Relaxed structures from a DFT study of a free-standing (100) film of 8 cation layers cut from tetragonal (P42/nmc) HfO2; indexed on a 3.6 × 3.6 × 5.2 Å cell, with 1 × (O replaced by NH) on each face per 37 Å² cell

They can include metastable forms, forms that only their symmetry keeps from distorting, and reference structures, such as a clean host or a free molecule. Many lattices were held, and may come from another functional. Learned potentials proposed many of the starting structures, and made any amorphous part.

A film (2 H, 16 Hf, 2 N and 30 O atoms), relaxed in r2SCAN+rVV10:
50
Lattice="5.1571 0 0 0 7.1306 0 0 0 28.8" pbc="T T F"
H 3.463 1.782 6.977
N 2.797 1.782 7.746
O 0.313 5.346 7.864
O 0.337 1.781 7.968
O 2.734 5.347 7.983
Hf 1.452 3.58 8.262
Hf 1.452 7.114 8.262
Hf 4.084 1.782 9.473
Hf 4.096 5.347 9.454
O 0.019 3.585 9.708
O 0.019 7.109 9.707
O 2.668 0.063 9.845
O 2.668 3.501 9.845
O 3.661 1.783 11.6
O 3.659 5.346 11.559
O 1.156 1.78 11.707
O 1.164 5.349 11.702
Hf 2.186 0.003 11.905
Hf 2.186 3.561 11.906
Hf 4.872 1.783 13.232
Hf 4.863 5.346 13.217
O 0.743 3.567 13.43
O 0.748 7.127 13.439
O 3.401 3.577 13.523
O 3.409 7.119 13.52
O 4.32 1.794 15.281
O 4.327 5.335 15.277
O 1.824 1.785 15.361
O 1.829 5.345 15.37
Hf 2.866 3.566 15.583
Hf 2.858 7.129 15.568
Hf 0.386 1.778 16.895
Hf 0.386 5.352 16.894
O 1.416 0.001 17.093
O 1.408 3.564 17.099
O 4.071 3.566 17.241
O 4.069 7.129 17.201
O 5.063 1.72 18.955
O 5.062 5.411 18.956
O 2.554 1.804 19.093
O 2.554 5.328 19.092
Hf 3.647 0 19.327
Hf 3.635 3.566 19.346
Hf 1.122 1.798 20.538
Hf 1.122 5.333 20.538
O 2.237 0 20.832
O 4.998 3.565 20.817
O 2.262 3.566 20.936
N 4.934 0 21.054
H 4.269 0 21.823

A film (2 H, 16 Hf, 2 N and 30 O atoms), relaxed in r2SCAN+rVV10:
50
Lattice="5.1571 0 0 0 7.1306 0 0 0 28.9" pbc="T T F"
H 3.453 1.782 7.024
N 2.788 1.782 7.793
O 0.303 5.347 7.911
O 0.328 1.782 8.015
O 2.724 5.348 8.029
Hf 1.443 3.58 8.309
Hf 1.443 7.114 8.31
Hf 4.075 1.782 9.519
Hf 4.087 5.347 9.5
O 0.01 3.585 9.753
O 0.009 7.109 9.753
O 2.659 0.062 9.893
O 2.659 3.503 9.892
O 3.66 1.783 11.647
O 3.658 5.346 11.608
O 1.166 5.349 11.748
O 1.157 1.781 11.754
Hf 2.189 0.004 11.956
Hf 2.189 3.561 11.956
Hf 4.875 1.783 13.278
Hf 4.868 5.346 13.263
O 0.748 3.567 13.478
O 0.752 7.128 13.487
O 3.408 3.577 13.573
O 3.415 7.119 13.569
O 4.342 1.794 15.331
O 4.349 5.336 15.327
O 1.847 1.785 15.414
O 1.852 5.346 15.423
Hf 2.881 -0.001 15.622
Hf 2.888 3.567 15.637
Hf 0.41 1.779 16.944
Hf 0.41 5.352 16.944
O 1.441 0.002 17.146
O 1.433 3.564 17.152
O 4.095 -0.001 17.253
O 4.097 3.567 17.293
O 5.096 1.72 19.008
O 5.096 5.411 19.008
O 2.589 1.804 19.147
O 2.588 5.328 19.146
Hf 3.681 0.001 19.381
Hf 3.668 3.566 19.4
Hf 1.156 1.799 20.591
Hf 1.156 5.333 20.591
O 2.272 0.001 20.885
O 5.032 3.566 20.87
O 2.296 3.567 20.99
N 4.97 0.001 21.107
H 4.303 0.001 21.876

A film (2 H, 16 Hf, 2 N and 30 O atoms), relaxed in r2SCAN+rVV10:
50
Lattice="5.1571 0 0 0 7.1306 0 0 0 28.8" pbc="T T F"
H 3.456 5.356 6.984
N 2.79 5.355 7.753
O 0.306 1.789 7.871
O 2.727 1.79 7.991
O 0.331 5.355 7.976
Hf 1.446 0.023 8.27
Hf 1.446 3.557 8.269
Hf 4.091 1.79 9.46
Hf 4.078 5.355 9.48
O 0.014 0.028 9.715
O 0.014 3.551 9.715
O 2.663 3.636 9.851
O 2.663 7.075 9.852
O 3.659 1.791 11.566
O 3.661 5.354 11.606
O 1.166 1.79 11.706
O 1.158 5.355 11.712
Hf 2.189 0.003 11.913
Hf 2.189 3.577 11.913
Hf 4.868 1.79 13.221
Hf 4.876 5.355 13.236
O 0.75 0.01 13.44
O 0.75 3.57 13.44
O 3.412 0.019 13.526
O 3.411 3.561 13.527
O 4.343 1.789 15.282
O 4.335 5.356 15.286
O 1.846 1.79 15.373
O 1.841 5.356 15.363
Hf 2.88 0.009 15.582
Hf 2.875 3.572 15.58
Hf 0.405 1.787 16.897
Hf 0.405 5.359 16.898
O 1.431 0.006 17.096
O 1.426 3.575 17.098
O 4.087 0.009 17.226
O 4.092 3.572 17.223
O 5.094 1.76 18.963
O 5.094 5.385 18.962
O 2.598 1.812 19.09
O 2.598 5.335 19.09
Hf 3.737 3.573 19.329
Hf 3.757 0.008 19.359
Hf 1.234 1.771 20.544
Hf 1.234 5.376 20.544
O 5.136 3.573 20.761
O 2.388 0.009 20.91
O 5.113 0.007 20.869
N 2.404 3.574 21.148
H 3.172 3.573 21.816

A film (2 H, 16 Hf, 2 N and 30 O atoms), relaxed in r2SCAN+rVV10:
50
Lattice="5.1571 0 0 0 7.1306 0 0 0 28.8" pbc="T T F"
H 4.57 5.349 6.986
N 0.182 5.349 7.654
O 0.198 1.783 7.891
O 2.63 1.784 7.932
O 2.607 5.349 8.04
Hf 1.351 0.021 8.257
Hf 1.352 3.547 8.257
Hf 3.986 1.784 9.443
Hf 4.005 5.349 9.473
O 5.144 3.587 9.71
O 5.144 7.111 9.711
O 2.647 0.031 9.839
O 2.647 3.537 9.839
O 3.655 1.784 11.576
O 3.65 5.348 11.579
O 1.153 1.784 11.707
O 1.157 5.349 11.705
Hf 2.179 0.005 11.905
Hf 2.178 3.563 11.905
Hf 4.861 1.783 13.221
Hf 4.865 5.349 13.223
O 0.74 0.001 13.434
O 0.74 3.566 13.435
O 3.402 0.003 13.519
O 3.401 3.566 13.521
O 4.33 1.783 15.28
O 4.331 5.35 15.278
O 1.835 1.784 15.365
O 1.835 5.349 15.365
Hf 2.871 0.002 15.578
Hf 2.867 3.566 15.576
Hf 0.396 1.781 16.894
Hf 0.396 5.353 16.894
O 1.422 0.002 17.092
O 1.417 3.567 17.095
O 4.077 0.001 17.223
O 4.082 3.568 17.22
O 5.085 1.754 18.96
O 5.085 5.38 18.96
O 2.588 1.806 19.089
O 2.588 5.329 19.09
Hf 3.726 3.567 19.326
Hf 3.746 0.002 19.357
Hf 1.222 1.765 20.543
Hf 1.222 5.37 20.543
O 5.123 3.567 20.759
O 2.375 0.003 20.908
O 5.101 0.001 20.868
N 2.392 3.567 21.146
H 3.16 3.567 21.814
